Relaxed surfaces of ThCuKPo3 (Cmcm)

Miller indices refer to the conventional cell with roughly a = 4.5 Å, b = 15.6 Å, c = 11.8 Å. A slab's termination, or an adsorbate's site, needn't be the most stable one. Unless it was free, the lattice is the bulk crystal's, which may come from another functional.

A (010) slab (4 Cu, 4 K, 12 Po and 4 Th atoms), relaxed in r2SCAN+rVV10:
24
Lattice="4.4909 0 0 0 11.7872 0 0 0 31.2546" pbc="T T F"
K 0 8.84 8.292
Po 2.245 6.59 9.579
Po 2.245 11.091 9.579
Po 0 2.947 10.482
Cu 2.245 8.84 11.147
Th 0 0.078 11.757
Th 0 5.816 11.757
Cu 2.245 2.947 12.144
Po 0 8.84 12.791
Po 2.245 0.811 13.899
Po 2.245 5.082 13.899
K 2.245 8.84 15.539
K 0 2.947 15.715
Po 0 6.705 17.355
Po 0 10.976 17.355
Po 2.245 2.947 18.464
Cu 0 8.84 19.111
Th 2.245 5.971 19.498
Th 2.245 11.709 19.498
Cu 0 2.947 20.107
Po 2.245 8.84 20.772
Po 0 0.696 21.675
Po 0 5.197 21.675
K 2.245 2.947 22.962

A (010) slab (4 Cu, 4 K, 12 Po and 4 Th atoms), relaxed in r2SCAN+rVV10 with the first 10 atoms held:
24
Lattice="4.4909 0 0 0 11.7872 0 0 0 29.5143" pbc="T T F"
Th 2.245 0 11.731
Th 2.245 5.894 11.731
Cu 0 2.947 12.21
Po 2.245 8.84 12.898
Po 0 0.784 13.879
Po 0 5.11 13.879
K 2.245 2.947 15.635
K 0 8.84 15.651
Po 2.245 6.678 17.407
Po 2.245 11.003 17.407
K 0 2.947 8.014
K 2.245 8.84 8.134
Po 0 6.626 9.505
Po 0 11.055 9.505
Po 2.245 2.947 10.564
Cu 0 8.84 11.22
Po 0 2.947 18.268
Cu 2.245 8.84 19.106
Th 0 0.018 19.608
Th 0 5.875 19.608
Cu 2.245 2.947 19.888
Po 0 8.84 20.761
Po 2.245 0.933 21.654
Po 2.245 4.961 21.654

A (011) slab (6 Cu, 6 K, 18 Po and 6 Th atoms), relaxed in r2SCAN+rVV10:
36
Lattice="4.4909 0 0 0 19.5928 0 0 0 30.3206" pbc="T T F"
Po 2.245 5.35 8.319
Cu 0 3.938 8.394
Po 0 1.294 8.566
Po 2.245 10.305 9.86
Th 2.245 2.789 10.265
K 0 7.181 10.372
Po 2.245 14.654 10.514
Th 0 12.428 10.644
K 0 17.544 10.646
Po 2.245 0.155 12.177
Po 0 3.988 12.309
Cu 2.245 10.444 12.578
Cu 0 1.381 13.215
Po 2.245 7.799 13.205
Po 0 11.766 13.639
Po 0 16.576 14.374
K 2.245 3.871 14.974
Th 0 8.956 15.16
Th 2.245 18.752 15.16
K 2.245 14.04 15.347
Po 0 1.336 15.947
Po 0 6.145 16.682
Po 2.245 10.113 17.116
Cu 0 16.531 17.106
Cu 2.245 7.468 17.742
Po 0 13.924 18.012
Po 2.245 17.757 18.144
K 0 0.367 19.675
Th 0 5.484 19.677
Po 2.245 3.258 19.806
K 0 10.731 19.948
Th 2.245 15.123 20.055
Po 2.245 7.607 20.461
Po 0 16.617 21.754
Cu 0 13.974 21.927
Po 2.245 12.561 22.002

A (041) slab (6 Cu, 6 K, 18 Po and 6 Th atoms), relaxed in r2SCAN+rVV10 with the first 20 atoms held:
36
Lattice="4.4909 0 0 2.2454 24.8392 0 0 0 29.9671" pbc="T T F"
Po 2.245 21.012 12.265
Po 2.245 6.351 12.38
Th 2.245 24.176 12.444
Po 4.491 17.162 12.509
Po 4.491 2.501 12.624
K 4.491 8.957 13.365
Cu 4.491 21.531 13.828
Po 4.491 13.056 13.872
Th 2.245 18.583 14.301
Po 4.491 24.109 14.73
Cu 4.491 15.635 14.774
K 2.245 3.369 15.237
Po 2.245 9.825 15.978
Po 4.491 20.004 16.093
Po 4.491 5.975 16.222
Th 2.245 12.989 16.158
Po 2.245 16.154 16.337
K 2.245 22.61 17.078
Cu 4.491 10.344 17.541
Po 4.491 1.869 17.585
K 4.491 1.195 8.158
Po 2.245 3.785 8.725
Po 4.491 24.363 10.114
Th 4.491 4.86 10.754
Cu 2.245 2.12 10.967
K 2.245 14.717 11.904
Th 2.245 7.221 18.083
Po 4.491 12.96 18.417
Cu 4.491 4.449 18.528
Po 4.491 8.781 19.783
Po 4.491 23.226 19.767
Th 2.245 1.625 19.903
Po 2.245 4.893 20.102
K 2.245 11.276 20.465
Cu 2.245 24.352 20.639
Po 4.491 1.644 22.154
